Relaxed structures: Mg(0001) on KBr(001) (rock salt structure)

The metal film is strained to fit the substrate, and the learned potential PET-MAD placed it. DFT then relaxed the substrate's upper half and the film's two nearest planes, with the rest of the film rigid.

The interface (15 Br, 15 K and 48 Mg atoms), relaxed in r2SCAN+rVV10:
78
Lattice="4.6221 4.6221 0 -13.8663 9.2442 0 0 0 29.1799" pbc="T T F"
Br -2.311 2.307 5.5
K -4.62 4.617 5.517
K 0.002 4.617 5.517
Br -6.933 6.929 5.5
Br -2.311 6.929 5.5
K -9.242 9.239 5.517
K -4.62 9.239 5.517
Br -11.555 11.551 5.5
Br -6.933 11.551 5.5
K -9.243 13.861 5.517
Br 0 0 8.8
K -2.311 2.311 8.8
K 2.311 2.311 8.8
Br -4.622 4.622 8.8
Br 0 4.622 8.8
K -6.933 6.933 8.8
K -2.311 6.933 8.8
Br -9.244 9.244 8.8
Br -4.622 9.244 8.8
K -6.933 11.555 8.8
Br 2.29 2.318 12.05
Br -2.291 6.911 12.044
Br -6.931 11.546 12.04
K -4.643 4.643 12.081
K 0.009 4.619 12.075
Br -6.92 6.922 12.109
K -9.24 9.231 12.076
K -4.625 9.247 12.075
K -9.215 13.819 12.103
Br -2.308 2.321 12.507
Mg -2.331 2.402 15.437
Mg -6.187 6.26 15.8
Mg 0.75 1.638 15.904
Mg 3.06 3.949 15.917
Mg -3.111 5.484 15.901
Mg -9.264 7.033 15.91
Mg -0.79 7.806 15.911
Mg -6.955 9.339 15.911
Mg -7.728 12.426 15.877
Mg -0.022 4.713 15.985
Mg -3.874 8.57 15.965
Mg -10.033 10.113 15.957
Mg -1.012 1.086 18.486
Mg 1.31 3.382 18.524
Mg -1.788 4.134 18.481
Mg -4.861 4.932 18.524
Mg -7.927 5.702 18.512
Mg 0.56 6.479 18.481
Mg -2.531 7.223 18.508
Mg -5.631 7.998 18.513
Mg -8.708 8.78 18.535
Mg -11.796 9.548 18.52
Mg -6.393 11.087 18.503
Mg -9.475 11.868 18.523
Mg 0.747 1.636 21.117
Mg -2.334 2.406 21.117
Mg 3.059 3.947 21.117
Mg -0.023 4.717 21.117
Mg -3.104 5.488 21.117
Mg -6.186 6.258 21.117
Mg -9.267 7.028 21.117
Mg -0.793 7.799 21.117
Mg -3.875 8.569 21.117
Mg -6.956 9.34 21.117
Mg -10.037 10.11 21.117
Mg -7.726 12.421 21.117
Mg -1.05 1.122 23.68
Mg 1.261 3.434 23.68
Mg -1.82 4.204 23.68
Mg -4.902 4.974 23.68
Mg -7.983 5.745 23.68
Mg 0.491 6.515 23.68
Mg -2.591 7.285 23.68
Mg -5.672 8.056 23.68
Mg -8.753 8.826 23.68
Mg -11.835 9.596 23.68
Mg -6.442 11.137 23.68
Mg -9.524 11.907 23.68

The substrate's slab alone (15 Br and 15 K atoms), relaxed in r2SCAN+rVV10:
30
Lattice="4.6221 4.6221 0 -13.8663 9.2442 0 0 0 29.1799" pbc="T T F"
Br -2.311 2.307 5.5
K -4.62 4.617 5.517
K 0.002 4.617 5.517
Br -6.933 6.929 5.5
Br -2.311 6.929 5.5
K -9.242 9.239 5.517
K -4.62 9.239 5.517
Br -11.555 11.551 5.5
Br -6.933 11.551 5.5
K -9.243 13.861 5.517
Br 0 0 8.8
K -2.311 2.311 8.8
K 2.311 2.311 8.8
Br -4.622 4.622 8.8
Br 0 4.622 8.8
K -6.933 6.933 8.8
K -2.311 6.933 8.8
Br -9.244 9.244 8.8
Br -4.622 9.244 8.8
K -6.933 11.555 8.8
K 0.001 0.001 12.086
Br -2.316 2.309 12.097
Br 2.306 2.309 12.097
K -4.621 4.623 12.086
K 0.001 4.623 12.086
Br -6.938 6.932 12.097
Br -2.316 6.932 12.097
K -9.243 9.245 12.086
K -4.621 9.245 12.086
Br -6.938 11.554 12.097

The strained film alone (48 Mg atoms), relaxed in r2SCAN+rVV10:
48
Lattice="4.6221 4.6221 0 -13.8663 9.2442 0 0 0 29.1799" pbc="T T F"
Mg 0.76 1.615 14.31
Mg -2.322 2.385 14.31
Mg 3.071 3.926 14.31
Mg -0.011 4.696 14.31
Mg -3.092 5.466 14.31
Mg -6.174 6.237 14.31
Mg -9.255 7.007 14.31
Mg -0.781 7.777 14.31
Mg -3.863 8.548 14.31
Mg -6.944 9.318 14.31
Mg -10.025 10.088 14.31
Mg -7.714 12.399 14.31
Mg -0.993 1.055 16.917
Mg 1.318 3.366 16.917
Mg -1.763 4.136 16.917
Mg -4.845 4.907 16.917
Mg -7.926 5.677 16.917
Mg 0.548 6.448 16.917
Mg -2.534 7.218 16.917
Mg -5.615 7.988 16.917
Mg -8.697 8.759 16.917
Mg -11.778 9.529 16.917
Mg -6.386 11.07 16.917
Mg -9.467 11.84 16.917
Mg 0.766 1.607 19.521
Mg -2.315 2.378 19.521
Mg 3.077 3.918 19.521
Mg -0.004 4.689 19.521
Mg -3.085 5.459 19.521
Mg -6.167 6.23 19.521
Mg -9.248 7 19.521
Mg -0.774 7.77 19.521
Mg -3.856 8.541 19.521
Mg -6.937 9.311 19.521
Mg -10.019 10.081 19.521
Mg -7.707 12.392 19.521
Mg -1.031 1.094 22.084
Mg 1.28 3.405 22.084
Mg -1.801 4.175 22.084
Mg -4.883 4.946 22.084
Mg -7.964 5.716 22.084
Mg 0.51 6.486 22.084
Mg -2.572 7.257 22.084
Mg -5.653 8.027 22.084
Mg -8.735 8.797 22.084
Mg -11.816 9.568 22.084
Mg -6.424 11.108 22.084
Mg -9.505 11.879 22.084
